Relaxed crystal structures

K2Mo2O7 (P-1), relaxed in HSE06:
{"group": "P-1", "cell": {"a": 7.026, "b": 7.307, "c": 7.654, "alpha": 81.43, "beta": 69.43, "gamma": 86.23}, "sites": [["K", "2i", 0.1953, 0.338, 0.3375], ["K", "2i", 0.2542, 0.8794, 0.0637], ["Mo", "2i", 0.2637, 0.4077, 0.797], ["Mo", "2i", 0.3294, 0.8501, 0.5543], ["O", "2i", -0.0054, 0.5961, 0.1603], ["O", "2i", 0.1301, 0.954, 0.7115], ["O", "2i", 0.2113, 0.7145, 0.4572], ["O", "2i", 0.329, 0.2719, 0.974], ["O", "2i", 0.3537, 0.6438, 0.7626], ["O", "2i", 0.3854, 0.3116, 0.5894], ["O", "2i", 0.4376, 0.0339, 0.364]]}
